Relaxed surfaces of SrPtSi4O10 (P4/ncc)

Miller indices refer to the conventional cell with roughly a = 7.5 Å, c = 15.6 Å. A slab's termination, or an adsorbate's site, needn't be the most stable one. Unless it was free, the lattice is the bulk crystal's, which may come from another functional.

A (001) slab (40 O, 4 Pt, 16 Si and 4 Sr atoms), relaxed in r2SCAN:
64
Lattice="7.4347 0 0 0 7.4347 0 0 0 31.2525" pbc="T T F"
Sr 5.576 1.859 8.384
O 3.297 0.441 8.947
O 0.42 3.277 8.947
O 0.207 0.67 9.007
Pt 1.859 1.859 9.014
O 3.51 3.047 9.007
O 5.679 3.844 10.042
O 5.473 7.308 10.042
O 3.569 5.456 10.085
O 0.148 5.696 10.085
Si 4.051 3.938 10.224
Si 7.297 4.115 10.183
Si 3.855 7.037 10.183
Si 7.101 7.214 10.224
O 3.329 0.05 11.641
O 0.389 3.667 11.641
O 7.413 0.402 11.673
O 3.739 3.316 11.673
Si 3.149 0.11 13.238
Si 0.569 3.607 13.238
Si 0.102 0.573 13.264
Si 3.616 3.145 13.264
O 1.573 0.012 13.662
O 3.71 1.569 13.686
O 0.008 2.148 13.686
O 2.145 3.706 13.662
O 7.404 4.773 14.143
Pt 5.576 5.576 14.104
O 3.748 6.379 14.143
O 4.766 3.752 14.182
O 6.386 7.4 14.182
Sr 5.576 1.859 15.642
Sr 1.859 5.576 15.611
O 1.049 0.035 17.071
O 3.686 1.056 17.109
Pt 1.859 1.859 17.148
O 0.031 2.662 17.109
O 2.668 3.682 17.071
O 5.29 3.729 17.59
O 7.427 5.287 17.566
O 3.725 5.865 17.566
O 5.862 7.423 17.59
Si 6.866 3.828 18.014
Si 3.819 4.29 17.988
Si 7.333 6.862 17.988
Si 4.286 7.325 18.014
O 7.046 3.768 19.611
O 3.696 4.119 19.58
O 0.022 7.033 19.58
O 4.106 7.384 19.611
Si 0.333 0.221 21.029
Si 3.384 3.497 21.029
Si 3.58 0.398 21.069
Si 0.137 3.319 21.069
O 1.961 0.127 21.211
O 7.286 1.739 21.168
O 3.866 1.979 21.168
O 1.756 3.591 21.211
O 3.925 4.388 22.245
Pt 5.576 5.576 22.239
O 7.227 6.764 22.245
O 7.014 4.158 22.305
O 4.138 6.994 22.305
Sr 1.859 5.576 22.869

A (001) slab (40 O, 4 Pt, 16 Si and 4 Sr atoms), relaxed in r2SCAN with the first 24 atoms held:
64
Lattice="7.4347 0 0 0 7.4347 0 0 0 29.8787" pbc="T T F"
Si 3.167 0.063 13.208
Si 0.063 0.55 13.208
Si 3.655 3.167 13.208
Si 0.55 3.655 13.208
O 1.563 0.001 13.516
O 3.717 1.563 13.516
O 0.001 2.154 13.516
O 2.154 3.717 13.516
Pt 5.576 5.576 14.203
O 4.71 3.759 14.252
O 7.393 4.71 14.252
O 3.759 6.442 14.252
O 6.442 7.393 14.252
Sr 5.576 1.859 15.626
Sr 1.859 5.576 15.626
O 0.992 0.042 17
O 3.676 0.992 17
Pt 1.859 1.859 17.049
O 0.042 2.725 17
O 2.725 3.676 17
O 5.281 3.718 17.737
O 7.434 5.281 17.737
O 3.718 5.872 17.737
O 5.872 7.434 17.737
Sr 5.576 1.859 7.801
Sr 1.859 5.576 7.801
O 2.768 0.046 9.015
O 0.046 0.949 9.015
O 3.671 2.768 9.015
O 0.949 3.671 9.015
Pt 1.859 1.859 9.055
O 5.291 0.009 9.785
O 5.861 3.708 9.785
O 3.708 5.291 9.785
O 0.009 5.861 9.785
Si 4.254 3.787 10.118
Si 7.366 4.254 10.118
Si 3.787 6.898 10.118
Si 6.898 7.366 10.118
O 7.181 0.308 11.633
O 3.971 3.41 11.633
O 0.308 3.971 11.633
O 3.41 7.181 11.633
Si 6.885 3.776 18.076
Si 3.776 4.267 18.076
Si 7.376 6.885 18.076
Si 4.267 7.376 18.076
O 4.014 0.279 19.604
O 7.138 3.439 19.604
O 3.439 4.014 19.604
O 0.279 7.138 19.604
Si 0.548 0.084 21.169
Si 3.634 0.548 21.169
Si 0.084 3.17 21.169
Si 3.17 3.634 21.169
O 2.136 0.007 21.408
O 0.007 1.581 21.408
O 3.71 2.136 21.408
O 1.581 3.71 21.408
Pt 5.576 5.576 22.103
O 6.507 3.908 22.169
O 3.908 4.645 22.169
O 7.244 6.507 22.169
O 4.645 7.244 22.169
